Relaxed structures from a DFT study of these cases:
- atomic F on the Cu(111) surface; 2.0 F atoms/nm²
- subsurface interstitial F under the Cu(111) surface; 2.0 F atoms/nm²
- inward diffusion of F at the Cu(111) surface; 2.0 F atoms/nm²
- outward diffusion of F at the Cu(111) surface; 2.0 F atoms/nm²
- the transition state for diffusion of F into the Cu(111) surface; 2.0 F atoms/nm²

They can include metastable forms, forms that only their symmetry keeps from distorting, and reference structures, such as a clean host or a free molecule. Many lattices were held, and may come from another functional. Learned potentials proposed many of the starting structures, and made any amorphous part.

A slab (54 Cu and 1 F atoms), relaxed in rev-vdW-DF2 with the first 18 atoms held:
55
Lattice="7.6515 0 0 -3.8258 6.6264 0 0 0 23.9" pbc="T T F"
Cu 0 0 5.5
Cu 2.55 0 5.5
Cu 5.101 0 5.5
Cu -1.275 2.209 5.5
Cu 1.275 2.209 5.5
Cu 3.826 2.209 5.5
Cu -2.55 4.418 5.5
Cu 0 4.418 5.5
Cu 2.55 4.418 5.5
Cu 0 1.472 7.583
Cu 2.551 1.472 7.583
Cu 5.101 1.472 7.583
Cu -1.275 3.681 7.583
Cu 1.275 3.681 7.583
Cu 3.826 3.681 7.583
Cu -2.551 5.89 7.583
Cu 0 5.89 7.583
Cu 2.55 5.89 7.583
Cu 1.275 0.736 9.668
Cu 3.825 0.734 9.67
Cu 6.376 0.736 9.668
Cu 0 2.949 9.674
Cu 2.549 2.945 9.67
Cu 5.102 2.945 9.67
Cu -1.272 5.151 9.674
Cu 1.271 5.151 9.674
Cu 3.825 5.154 9.668
Cu 3.825 6.626 11.748
Cu 2.552 0.001 11.756
Cu 5.099 0.001 11.756
Cu 1.277 2.208 11.756
Cu 3.825 2.208 11.761
Cu 6.373 2.208 11.756
Cu -0.001 4.416 11.793
Cu 2.551 4.414 11.756
Cu 5.1 4.414 11.756
Cu 0 1.475 13.826
Cu -2.548 5.887 13.826
Cu 2.547 5.887 13.826
Cu 2.559 1.476 13.862
Cu 5.091 1.476 13.863
Cu -1.295 3.669 13.86
Cu 1.294 3.669 13.859
Cu 3.825 3.669 13.863
Cu 0 5.911 13.859
Cu 1.254 0.723 15.874
Cu 3.825 0.67 15.945
Cu 6.396 0.723 15.873
Cu 0 2.941 15.896
Cu 2.494 2.976 15.945
Cu 5.158 2.977 15.946
Cu -1.278 5.154 15.896
Cu 1.277 5.154 15.896
Cu 3.825 5.176 15.873
F 3.826 2.208 17.363

A slab (54 Cu and 1 F atoms), relaxed in rev-vdW-DF2 with the first 18 atoms held:
55
Lattice="7.6515 0 0 -3.8258 6.6264 0 0 0 23.9" pbc="T T F"
Cu 0 0 5.5
Cu 2.55 0 5.5
Cu 5.101 0 5.5
Cu -1.275 2.209 5.5
Cu 1.275 2.209 5.5
Cu 3.826 2.209 5.5
Cu -2.55 4.418 5.5
Cu 0 4.418 5.5
Cu 2.55 4.418 5.5
Cu 0 1.472 7.583
Cu 2.551 1.472 7.583
Cu 5.101 1.472 7.583
Cu -1.275 3.681 7.583
Cu 1.275 3.681 7.583
Cu 3.826 3.681 7.583
Cu -2.551 5.89 7.583
Cu 0 5.89 7.583
Cu 2.55 5.89 7.583
Cu 1.275 0.736 9.667
Cu 3.827 0.735 9.667
Cu 6.376 0.736 9.664
Cu -0.001 2.946 9.672
Cu 2.551 2.946 9.667
Cu 5.103 2.946 9.672
Cu -1.274 5.151 9.672
Cu 1.275 5.154 9.664
Cu 3.826 5.153 9.664
Cu 0.001 0 11.749
Cu 5.1 0 11.749
Cu 2.551 4.415 11.749
Cu 2.552 0.002 11.755
Cu 1.279 2.207 11.755
Cu 3.824 2.207 11.755
Cu 6.377 2.201 11.758
Cu 0.008 4.421 11.759
Cu 5.095 4.42 11.758
Cu 0.013 1.466 13.846
Cu 5.089 1.466 13.846
Cu -1.274 3.681 13.808
Cu 1.289 3.673 13.847
Cu 3.815 3.672 13.846
Cu -2.548 5.903 13.846
Cu 0 5.904 13.847
Cu 2.551 5.889 13.816
Cu 2.552 1.472 13.868
Cu 1.232 0.71 15.937
Cu 3.87 0.712 15.939
Cu 6.377 0.732 15.884
Cu -0.019 2.957 15.867
Cu 2.553 2.994 15.939
Cu 5.125 2.957 15.867
Cu -1.273 5.129 15.867
Cu 1.279 5.155 15.884
Cu 3.824 5.154 15.884
F 2.549 1.471 17.383

A slab (54 Cu and 1 F atoms), relaxed in rev-vdW-DF2 with the first 18 atoms held:
55
Lattice="7.6515 0 0 -3.8258 6.6264 0 0 0 23.9" pbc="T T F"
Cu 0 0 5.5
Cu 2.55 0 5.5
Cu 5.101 0 5.5
Cu -1.275 2.209 5.5
Cu 1.275 2.209 5.5
Cu 3.826 2.209 5.5
Cu -2.55 4.418 5.5
Cu 0 4.418 5.5
Cu 2.55 4.418 5.5
Cu 0 1.472 7.583
Cu 2.551 1.472 7.583
Cu 5.101 1.472 7.583
Cu -1.275 3.681 7.583
Cu 1.275 3.681 7.583
Cu 3.826 3.681 7.583
Cu -2.551 5.89 7.583
Cu 0 5.89 7.583
Cu 2.55 5.89 7.583
Cu 1.276 0.736 9.667
Cu 3.83 0.733 9.664
Cu 6.372 0.733 9.664
Cu 2.55 2.95 9.664
Cu 5.101 2.945 9.651
Cu 0 2.95 9.664
Cu -1.27 5.151 9.664
Cu 1.275 5.153 9.689
Cu 3.821 5.151 9.664
Cu 1.274 2.217 11.741
Cu 3.844 2.219 11.72
Cu 6.356 2.219 11.72
Cu 5.1 4.395 11.719
Cu -1.268 6.621 11.741
Cu 3.817 6.621 11.741
Cu -0.001 4.417 11.786
Cu 2.548 4.417 11.786
Cu 1.273 6.625 11.786
Cu -0.154 1.557 13.732
Cu 2.698 1.557 13.73
Cu -2.554 5.716 13.731
Cu 5.097 1.455 13.9
Cu -1.268 3.686 13.9
Cu 1.27 3.679 13.887
Cu 3.809 3.687 13.9
Cu -0.005 5.887 13.887
Cu 2.545 5.887 13.887
F 1.274 0.735 14.876
Cu 5.092 2.94 15.934
Cu 1.266 5.148 15.929
Cu 3.815 0.733 16.01
Cu 6.37 0.733 16.01
Cu -0.01 2.937 16.01
Cu 2.542 2.937 16.009
Cu -1.287 5.149 16.01
Cu 3.819 5.148 16.01
Cu 1.256 0.722 16.987

A slab (54 Cu and 1 F atoms), relaxed in rev-vdW-DF2 with the first 18 atoms held:
55
Lattice="7.6515 0 0 -3.8258 6.6264 0 0 0 23.9" pbc="T T F"
Cu 0 0 5.5
Cu 2.55 0 5.5
Cu 5.101 0 5.5
Cu -1.275 2.209 5.5
Cu 1.275 2.209 5.5
Cu 3.826 2.209 5.5
Cu -2.55 4.418 5.5
Cu 0 4.418 5.5
Cu 2.55 4.418 5.5
Cu 0 1.472 7.583
Cu 2.551 1.472 7.583
Cu 5.101 1.472 7.583
Cu -1.275 3.681 7.583
Cu 1.275 3.681 7.583
Cu 3.826 3.681 7.583
Cu -2.551 5.89 7.583
Cu 0 5.89 7.583
Cu 2.55 5.89 7.583
Cu 3.826 0.71 9.63
Cu -1.253 5.167 9.629
Cu 1.252 5.167 9.629
Cu 1.273 0.738 9.709
Cu 6.379 0.738 9.709
Cu 0 2.943 9.709
Cu 2.54 2.939 9.663
Cu 5.111 2.939 9.663
Cu 3.826 5.165 9.663
Cu 3.826 1.991 11.633
Cu -2.359 4.531 11.634
Cu 2.359 4.531 11.633
Cu 0 0.008 11.82
Cu 2.541 0.008 11.849
Cu 5.11 0.008 11.849
Cu -1.271 2.208 11.82
Cu 1.271 2.208 11.819
Cu 0 4.408 11.849
F 3.825 3.684 12.657
Cu 0 1.475 13.915
Cu 0 5.892 13.944
Cu 2.543 1.476 13.979
Cu 5.108 1.476 13.979
Cu -1.272 3.676 13.98
Cu 1.272 3.676 13.98
Cu -2.555 5.898 13.979
Cu 2.554 5.898 13.979
Cu 3.826 3.683 14.582
Cu 1.268 0.744 16.032
Cu 3.825 0.747 16.015
Cu 6.383 0.744 16.032
Cu 0 2.939 16.033
Cu -1.281 5.154 16.015
Cu 1.28 5.153 16.015
Cu 2.462 2.899 16.286
Cu 5.189 2.899 16.286
Cu 3.825 5.259 16.284

A slab (54 Cu and 1 F atoms), relaxed in rev-vdW-DF2 with the first 18 atoms held:
55
Lattice="7.6515 0 0 -3.8258 6.6264 0 0 0 23.9" pbc="T T F"
Cu 0 0 5.5
Cu 2.55 0 5.5
Cu 5.101 0 5.5
Cu -1.275 2.209 5.5
Cu 1.275 2.209 5.5
Cu 3.826 2.209 5.5
Cu -2.55 4.418 5.5
Cu 0 4.418 5.5
Cu 2.55 4.418 5.5
Cu 0 1.472 7.583
Cu 2.551 1.472 7.583
Cu 5.101 1.472 7.583
Cu -1.275 3.681 7.583
Cu 1.275 3.681 7.583
Cu 3.826 3.681 7.583
Cu -2.551 5.89 7.583
Cu 0 5.89 7.583
Cu 2.55 5.89 7.583
Cu 1.256 0.75 9.644
Cu 0.002 2.92 9.645
Cu 3.841 0.743 9.659
Cu 6.378 0.738 9.672
Cu 2.553 2.946 9.696
Cu 5.101 2.945 9.684
Cu -1.281 5.15 9.66
Cu 1.289 5.161 9.659
Cu 3.826 5.153 9.683
Cu 2.472 0.099 11.618
Cu 0.047 4.302 11.618
Cu 5.137 0.02 11.747
Cu 0.008 0.006 11.788
Cu -1.268 2.214 11.789
Cu 1.288 2.218 11.849
Cu 3.824 2.202 11.797
Cu 2.544 4.419 11.796
Cu 5.066 4.398 11.762
F -0.546 5.578 13.145
Cu 5.133 1.513 13.847
Cu 2.604 5.898 13.844
Cu 0.024 1.489 13.926
Cu 3.821 3.679 13.887
Cu 2.587 1.483 13.988
Cu -1.305 3.626 13.975
Cu 1.3 3.711 13.985
Cu -2.615 5.895 13.977
Cu 0.397 6.115 14.786
Cu 1.217 0.713 16.012
Cu 6.245 0.664 15.952
Cu -0.053 2.914 16.011
Cu 2.506 2.924 16.034
Cu 5.032 2.906 15.983
Cu 3.753 5.12 15.984
Cu -1.361 5.11 16.151
Cu 3.692 0.85 16.555
Cu 1.303 4.987 16.567

A slab (54 Cu and 1 F atoms), relaxed in rev-vdW-DF2 with the first 18 atoms held:
55
Lattice="7.6515 0 0 -3.8258 6.6264 0 0 0 23.9" pbc="T T F"
Cu 0 0 5.5
Cu 2.55 0 5.5
Cu 5.101 0 5.5
Cu -1.275 2.209 5.5
Cu 1.275 2.209 5.5
Cu 3.826 2.209 5.5
Cu -2.55 4.418 5.5
Cu 0 4.418 5.5
Cu 2.55 4.418 5.5
Cu 0 1.472 7.583
Cu 2.551 1.472 7.583
Cu 5.101 1.472 7.583
Cu -1.275 3.681 7.583
Cu 1.275 3.681 7.583
Cu 3.826 3.681 7.583
Cu -2.551 5.89 7.583
Cu 0 5.89 7.583
Cu 2.55 5.89 7.583
Cu 1.276 0.737 9.704
Cu 3.831 0.713 9.654
Cu 6.371 0.714 9.655
Cu 5.101 2.945 9.658
Cu 0.017 2.962 9.655
Cu 2.533 2.962 9.654
Cu -1.252 5.16 9.654
Cu 1.275 5.154 9.707
Cu 3.804 5.161 9.655
Cu -1.132 2.128 11.624
Cu 3.682 2.126 11.62
Cu -2.549 4.583 11.623
Cu 5.101 0.001 11.827
Cu 1.276 2.216 11.833
Cu 0 4.418 11.827
Cu 2.551 4.417 11.827
Cu -1.269 6.624 11.833
Cu 3.821 6.624 11.833
F 5.096 2.944 12.908
Cu 1.274 3.666 13.939
Cu -0.014 5.897 13.94
Cu 2.561 5.896 13.939
Cu -0.003 1.474 13.956
Cu 2.553 1.474 13.957
Cu -2.551 5.887 13.956
Cu 5.101 1.299 14.185
Cu -1.126 3.767 14.183
Cu 3.675 3.769 14.187
Cu 1.275 0.737 16.044
Cu 1.274 5.153 16.008
Cu 3.79 0.726 16.118
Cu 6.411 0.725 16.118
Cu 0.028 2.92 16.117
Cu 2.523 2.92 16.119
Cu 5.101 2.945 16.106
Cu -1.284 5.191 16.116
Cu 3.833 5.191 16.119

A slab (54 Cu and 1 F atoms), relaxed in rev-vdW-DF2 with the first 18 atoms held:
55
Lattice="7.6515 0 0 -3.8258 6.6264 0 0 0 23.9" pbc="T T F"
Cu 0 0 5.5
Cu 2.55 0 5.5
Cu 5.101 0 5.5
Cu -1.275 2.209 5.5
Cu 1.275 2.209 5.5
Cu 3.826 2.209 5.5
Cu -2.55 4.418 5.5
Cu 0 4.418 5.5
Cu 2.55 4.418 5.5
Cu 0 1.472 7.583
Cu 2.551 1.472 7.583
Cu 5.101 1.472 7.583
Cu -1.275 3.681 7.583
Cu 1.275 3.681 7.583
Cu 3.826 3.681 7.583
Cu -2.551 5.89 7.583
Cu 0 5.89 7.583
Cu 2.55 5.89 7.583
Cu 6.377 0.673 9.607
Cu 0.054 2.976 9.606
Cu 5.047 2.976 9.605
Cu 1.276 0.736 9.705
Cu 3.826 0.736 9.705
Cu 2.551 2.949 9.702
Cu -1.275 5.154 9.705
Cu 1.278 5.151 9.702
Cu 3.822 5.151 9.703
Cu -1.276 2.21 11.371
Cu 1.276 2.207 11.81
Cu 3.817 2.206 11.81
Cu -0.002 4.421 11.81
Cu 2.547 4.416 11.841
Cu 5.097 4.421 11.81
Cu -1.278 6.626 11.816
Cu 1.268 6.622 11.81
Cu 3.826 6.622 11.811
F 6.362 2.2 13.288
Cu 2.543 1.472 13.921
Cu 1.268 3.678 13.947
Cu 3.82 3.677 13.948
Cu -2.558 5.886 13.923
Cu -0.007 5.886 13.92
Cu 2.543 5.887 13.947
Cu 0.212 1.342 14.231
Cu 4.872 1.339 14.242
Cu -1.281 3.93 14.23
Cu 2.542 2.932 15.994
Cu 1.257 5.157 15.993
Cu 3.825 5.155 15.994
Cu 6.369 0.719 16.148
Cu 0.004 2.951 16.144
Cu 5.08 2.952 16.147
Cu 1.307 0.711 16.231
Cu 3.775 0.711 16.238
Cu -1.285 5.201 16.226

A slab (54 Cu and 1 F atoms), relaxed in rev-vdW-DF2 with the first 18 atoms held:
55
Lattice="7.6515 0 0 -3.8258 6.6264 0 0 0 23.9" pbc="T T F"
Cu 0 0 5.5
Cu 2.55 0 5.5
Cu 5.101 0 5.5
Cu -1.275 2.209 5.5
Cu 1.275 2.209 5.5
Cu 3.826 2.209 5.5
Cu -2.55 4.418 5.5
Cu 0 4.418 5.5
Cu 2.55 4.418 5.5
Cu 0 1.472 7.583
Cu 2.551 1.472 7.583
Cu 5.101 1.472 7.583
Cu -1.275 3.681 7.583
Cu 1.275 3.681 7.583
Cu 3.826 3.681 7.583
Cu -2.551 5.89 7.583
Cu 0 5.89 7.583
Cu 2.55 5.89 7.583
Cu 1.279 0.735 9.672
Cu 3.823 0.735 9.671
Cu 6.376 0.737 9.665
Cu 0 2.946 9.665
Cu 2.551 2.944 9.668
Cu 5.102 2.945 9.664
Cu -1.274 5.157 9.671
Cu 1.274 5.155 9.668
Cu 3.828 5.154 9.668
Cu -1.274 2.21 11.744
Cu 2.553 0 11.784
Cu 1.278 2.212 11.751
Cu 3.826 2.212 11.75
Cu 0.004 4.418 11.752
Cu 2.552 4.417 11.757
Cu 5.101 4.417 11.751
Cu -3.826 6.625 11.751
Cu 1.278 6.625 11.751
Cu 0.005 1.472 13.82
Cu 5.1 1.472 13.819
Cu -1.273 3.685 13.82
Cu 2.554 1.493 13.85
Cu 1.286 3.687 13.858
Cu 3.82 3.686 13.857
Cu -2.564 5.88 13.85
Cu 0.021 5.881 13.851
Cu 2.553 5.882 13.857
Cu 1.276 0.738 15.887
Cu 3.83 0.739 15.889
Cu 6.378 0.761 15.865
Cu -0.02 2.933 15.867
Cu 2.551 2.882 15.936
Cu 5.123 2.933 15.868
Cu -1.273 5.151 15.889
Cu 1.221 5.188 15.937
Cu 3.884 5.187 15.935
F 2.554 4.42 17.352

A slab (54 Cu and 1 F atoms), relaxed in rev-vdW-DF2 with the first 18 atoms held:
55
Lattice="7.6515 0 0 -3.8258 6.6264 0 0 0 23.9" pbc="T T F"
Cu 0 0 5.5
Cu 2.55 0 5.5
Cu 5.101 0 5.5
Cu -1.275 2.209 5.5
Cu 1.275 2.209 5.5
Cu 3.826 2.209 5.5
Cu -2.55 4.418 5.5
Cu 0 4.418 5.5
Cu 2.55 4.418 5.5
Cu 0 1.472 7.583
Cu 2.551 1.472 7.583
Cu 5.101 1.472 7.583
Cu -1.275 3.681 7.583
Cu 1.275 3.681 7.583
Cu 3.826 3.681 7.583
Cu -2.551 5.89 7.583
Cu 0 5.89 7.583
Cu 2.55 5.89 7.583
Cu 1.278 0.746 9.669
Cu 3.828 0.739 9.664
Cu 6.379 0.747 9.668
Cu 0.002 2.955 9.668
Cu 2.554 2.956 9.665
Cu 5.103 2.959 9.662
Cu -1.264 5.168 9.666
Cu 1.273 5.165 9.668
Cu 3.829 5.161 9.664
Cu 0 0.009 11.744
Cu -1.28 2.23 11.742
Cu 1.282 2.228 11.744
Cu 3.831 2.203 11.717
Cu -2.533 4.443 11.726
Cu 2.539 4.442 11.727
Cu 2.552 0.017 11.769
Cu 5.102 0.013 11.765
Cu 0.004 4.432 11.77
F 3.721 3.639 13.624
Cu -0.005 1.495 13.803
Cu 2.543 1.499 13.846
Cu 5.106 1.484 13.838
Cu -1.287 3.697 13.833
Cu -2.565 5.91 13.834
Cu 2.546 5.915 13.846
Cu 1.262 3.697 13.856
Cu -0.011 5.91 13.861
Cu 1.28 0.735 15.87
Cu 3.804 0.778 15.902
Cu 6.325 0.756 15.897
Cu -0.042 3.004 15.888
Cu 5.062 2.977 15.921
Cu -1.314 5.17 15.892
Cu 1.263 5.173 15.907
Cu 3.795 5.193 15.949
Cu 2.493 2.958 15.987
Cu 0.014 1.485 17.732

A slab (54 Cu and 1 F atoms), relaxed in rev-vdW-DF2 with the first 18 atoms held:
55
Lattice="7.6515 0 0 -3.8258 6.6264 0 0 0 23.9" pbc="T T F"
Cu 0 0 5.5
Cu 2.55 0 5.5
Cu 5.101 0 5.5
Cu -1.275 2.209 5.5
Cu 1.275 2.209 5.5
Cu 3.826 2.209 5.5
Cu -2.55 4.418 5.5
Cu 0 4.418 5.5
Cu 2.55 4.418 5.5
Cu 0 1.472 7.583
Cu 2.551 1.472 7.583
Cu 5.101 1.472 7.583
Cu -1.275 3.681 7.583
Cu 1.275 3.681 7.583
Cu 3.826 3.681 7.583
Cu -2.551 5.89 7.583
Cu 0 5.89 7.583
Cu 2.55 5.89 7.583
Cu 1.276 0.736 9.662
Cu 3.826 0.734 9.672
Cu 6.374 0.736 9.661
Cu 0 2.947 9.662
Cu 2.552 2.947 9.666
Cu 5.099 2.946 9.665
Cu -1.271 5.156 9.67
Cu 1.271 5.156 9.672
Cu 3.826 5.151 9.665
Cu 1.286 2.216 11.734
Cu 6.365 2.215 11.733
Cu 3.824 6.616 11.733
Cu 2.545 0.004 11.759
Cu 5.103 0.003 11.76
Cu 3.825 2.229 11.767
Cu 0 4.411 11.76
Cu 2.565 4.41 11.766
Cu 5.087 4.409 11.761
Cu -0.002 1.472 13.762
Cu 2.565 1.515 13.826
Cu 5.085 1.512 13.826
Cu -1.326 3.669 13.822
Cu 1.322 3.669 13.827
Cu -2.585 5.85 13.82
Cu -0.003 5.887 13.805
Cu 2.578 5.856 13.825
Cu 1.294 0.712 15.825
Cu 3.822 0.713 15.842
Cu 6.348 0.72 15.839
Cu -0.01 2.97 15.828
Cu -1.265 5.157 15.838
Cu 1.255 5.158 15.841
Cu 2.477 2.901 15.945
Cu 5.146 2.909 15.925
Cu 3.819 5.212 15.925
F 3.815 3.677 17.33
Cu 0.021 1.477 17.691

A slab (54 Cu and 1 F atoms), relaxed in rev-vdW-DF2 with the first 18 atoms held:
55
Lattice="7.6515 0 0 -3.8258 6.6264 0 0 0 23.9" pbc="T T F"
Cu 0 0 5.5
Cu 2.55 0 5.5
Cu 5.101 0 5.5
Cu -1.275 2.209 5.5
Cu 1.275 2.209 5.5
Cu 3.826 2.209 5.5
Cu -2.55 4.418 5.5
Cu 0 4.418 5.5
Cu 2.55 4.418 5.5
Cu 0 1.472 7.583
Cu 2.551 1.472 7.583
Cu 5.101 1.472 7.583
Cu -1.275 3.681 7.583
Cu 1.275 3.681 7.583
Cu 3.826 3.681 7.583
Cu -2.551 5.89 7.583
Cu 0 5.89 7.583
Cu 2.55 5.89 7.583
Cu 1.274 0.738 9.666
Cu 3.827 0.731 9.667
Cu 6.374 0.737 9.665
Cu -0.001 2.945 9.667
Cu 2.551 2.946 9.666
Cu 5.099 2.946 9.662
Cu -1.27 5.157 9.66
Cu 1.27 5.158 9.668
Cu 3.825 5.153 9.662
Cu 1.278 2.214 11.742
Cu 3.829 2.184 11.721
Cu 6.367 2.211 11.743
Cu -2.526 4.434 11.713
Cu 2.53 4.435 11.723
Cu 3.821 6.624 11.743
Cu 2.549 0.001 11.762
Cu 5.101 0.002 11.779
Cu -0.002 4.42 11.762
F 3.834 3.692 13.529
Cu -0.006 1.476 13.805
Cu 2.545 1.475 13.832
Cu -1.275 3.68 13.831
Cu 1.268 3.685 13.833
Cu -2.556 5.899 13.83
Cu 5.102 1.467 13.862
Cu -0.009 5.892 13.867
Cu 2.541 5.904 13.862
Cu 1.264 0.694 15.863
Cu 6.372 0.744 15.924
Cu 3.807 0.753 15.917
Cu 2.541 2.949 15.941
Cu 5.078 2.948 15.906
Cu -0.048 2.969 15.866
Cu -1.307 5.144 15.892
Cu 1.273 5.144 15.916
Cu 3.809 5.146 15.906
Cu 1.141 2.134 17.736
